Relaxed crystal structures

Sc2Mg3Ni2Cu3Sb5 (Imm2), relaxed in r2SCAN:
{"group": "Imm2", "cell": {"a": 4.334, "b": 21.74, "c": 6.125}, "sites": [["Sb", "2a", 0, 0, 0], ["Sb", "4d", 0, 0.2005, -0.0025], ["Sb", "4d", 0, 0.3985, 0.0032], ["Mg", "2a", 0, 0, 0.4995], ["Sc", "4d", 0, 0.2021, 0.5022], ["Mg", "4d", 0, 0.3976, 0.495], ["Cu", "4d", 0, 0.0999, 0.2483], ["Ni", "4d", 0, 0.2985, 0.2497], ["Cu", "2b", 0, 0.5, 0.2481]]}

Li3Sc2Ni2Zn3Sb5 (Imm2), relaxed in r2SCAN:
{"group": "Imm2", "cell": {"a": 4.347, "b": 21.988, "c": 6.157}, "sites": [["Sb", "2a", 0, 0, 0], ["Sb", "4d", 0, 0.2008, -0.0073], ["Sb", "4d", 0, 0.3968, 0.0105], ["Li", "2a", 0, 0, 0.4989], ["Sc", "4d", 0, 0.2037, 0.5027], ["Li", "4d", 0, 0.3921, 0.4855], ["Zn", "4d", 0, 0.0989, 0.2435], ["Ni", "4d", 0, 0.2963, 0.2454], ["Zn", "2b", 0, 0.5, 0.2518]]}

Tl2CuZnScTe4 (R3m), relaxed in r2SCAN:
{"group": "R3m", "cell": {"a": 4.333, "c": 49.844}, "sites": [["Sc", "3a", 0, 0, 0], ["Te", "3a", 0, 0, 0.6993], ["Te", "3a", 0, 0, 0.3013], ["Te", "3a", 0, 0, 0.1296], ["Te", "3a", 0, 0, 0.8693], ["Tl", "3a", 0, 0, 0.4128], ["Tl", "3a", 0, 0, 0.5856], ["Cu", "3a", 0, 0, 0.2076], ["Zn", "3a", 0, 0, 0.8154]]}

LiTl2ZnScTe4 (R3m), relaxed in r2SCAN:
{"group": "R3m", "cell": {"a": 4.387, "c": 49.114}, "sites": [["Sc", "3a", 0, 0, 0], ["Te", "3a", 0, 0, 0.7001], ["Te", "3a", 0, 0, 0.3019], ["Te", "3a", 0, 0, 0.1309], ["Te", "3a", 0, 0, 0.872], ["Tl", "3a", 0, 0, 0.4122], ["Tl", "3a", 0, 0, 0.5837], ["Li", "3a", 0, 0, 0.1887], ["Zn", "3a", 0, 0, 0.818]]}

Tl2CuZnScSe4 (R3m), relaxed in r2SCAN:
{"group": "R3m", "cell": {"a": 4.035, "c": 47.564}, "sites": [["Sc", "3a", 0, 0, 0], ["Se", "3a", 0, 0, 0.6979], ["Se", "3a", 0, 0, 0.3028], ["Se", "3a", 0, 0, 0.1306], ["Se", "3a", 0, 0, 0.8682], ["Tl", "3a", 0, 0, 0.4126], ["Tl", "3a", 0, 0, 0.5859], ["Cu", "3a", 0, 0, 0.2039], ["Zn", "3a", 0, 0, 0.8158]]}

Tl2CuCdScTe4 (R3m), relaxed in r2SCAN:
{"group": "R3m", "cell": {"a": 4.395, "c": 50.484}, "sites": [["Sc", "3a", 0, 0, 0], ["Te", "3a", 0, 0, 0.6981], ["Te", "3a", 0, 0, 0.3019], ["Te", "3a", 0, 0, 0.1252], ["Te", "3a", 0, 0, 0.8727], ["Tl", "3a", 0, 0, 0.4114], ["Tl", "3a", 0, 0, 0.5881], ["Cu", "3a", 0, 0, 0.2088], ["Cd", "3a", 0, 0, 0.8163]]}

Tl2CuMgScTe4 (R3m), relaxed in r2SCAN:
{"group": "R3m", "cell": {"a": 4.385, "c": 50.319}, "sites": [["Sc", "3a", 0, 0, 0], ["Te", "3a", 0, 0, 0.6984], ["Te", "3a", 0, 0, 0.3018], ["Te", "3a", 0, 0, 0.127], ["Te", "3a", 0, 0, 0.8722], ["Tl", "3a", 0, 0, 0.4118], ["Tl", "3a", 0, 0, 0.5876], ["Cu", "3a", 0, 0, 0.2057], ["Mg", "3a", 0, 0, 0.8164]]}

Tl2CuCdScTe4 (P3m1), relaxed in r2SCAN:
{"group": "P3m1", "cell": {"a": 4.387, "c": 16.924}, "sites": [["Sc", "1a", 0, 0, 0], ["Te", "1b", "1/3", "2/3", 0.0933], ["Te", "1c", "2/3", "1/3", 0.9053], ["Te", "1a", 0, 0, 0.3732], ["Te", "1b", "1/3", "2/3", 0.6139], ["Tl", "1c", "2/3", "1/3", 0.2328], ["Tl", "1a", 0, 0, 0.7602], ["Cu", "1c", "2/3", "1/3", 0.6224], ["Cd", "1b", "1/3", "2/3", 0.4463]]}

Tl2CuCdScTe4 (Cm), relaxed in r2SCAN:
{"group": "Cm", "cell": {"a": 16.4, "b": 4.327, "c": 8.368, "beta": 111.63}, "sites": [["Sc", "2a", 0, 0, 0], ["Te", "2a", 0.7892, 0, 0.7723], ["Te", "2a", 0.47, 0, 0.2117], ["Te", "2a", 0.1919, 0, 0.1988], ["Te", "2a", 0.5052, 0, 0.7524], ["Cu", "2a", 0.3783, 0, -0.1193], ["Cd", "2a", 0.6887, 0, 0.9787], ["Tl", "2a", 0.8673, 0, 0.4132], ["Tl", "2a", 0.119, 0, 0.5254]]}

Tl2CuCdInTe4 (Cm), no spin, relaxed in r2SCAN:
{"group": "Cm", "cell": {"a": 16.602, "b": 4.318, "c": 8.383, "beta": 112.67}, "sites": [["In", "2a", 0, 0, 0], ["Te", "2a", 0.7851, 0, 0.7506], ["Te", "2a", 0.4631, 0, 0.2111], ["Te", "2a", 0.1907, 0, 0.1829], ["Te", "2a", 0.5065, 0, 0.736], ["Cu", "2a", 0.3827, 0, -0.1318], ["Cd", "2a", 0.6913, 0, 0.9628], ["Tl", "2a", 0.8671, 0, 0.4188], ["Tl", "2a", 0.1171, 0, 0.5126]]}

Tl2CuCdScTe4 (C2/m), relaxed in r2SCAN:
{"group": "C2/m", "cell": {"a": 16.397, "b": 4.328, "c": 16.685, "beta": 111.36}, "sites": [["Sc", "4i", 0.0099, 0, 0.2609], ["Te", "4i", 0.7977, 0, 0.1449], ["Te", "4i", 0.4779, 0, 0.3638], ["Te", "4i", 0.2001, 0, 0.3594], ["Te", "4i", 0.5146, 0, 0.1345], ["Cu", "4i", 0.387, 0, 0.1988], ["Cd", "4i", 0.698, 0, 0.2506], ["Tl", "4i", 0.8766, 0, 0.4695], ["Tl", "4i", 0.1295, 0, 0.0266]]}

Tl2CuCdScTe4 (Cm), relaxed in r2SCAN:
{"group": "Cm", "cell": {"a": 15.725, "b": 4.353, "c": 10.13, "beta": 127.48}, "sites": [["Tl", "2a", 0, 0, 0], ["Tl", "2a", 0.264, 0, 0.4347], ["Cu", "2a", 0.0761, 0, 0.5234], ["Cd", "2a", 0.3304, 0, 0.1249], ["Sc", "2a", 0.6277, 0, 0.745], ["Te", "2a", 0.2804, 0, 0.7968], ["Te", "2a", 0.5519, 0, 0.3668], ["Te", "2a", 0.7037, 0, 0.0927], ["Te", "2a", 0.9739, 0, 0.6525]]}
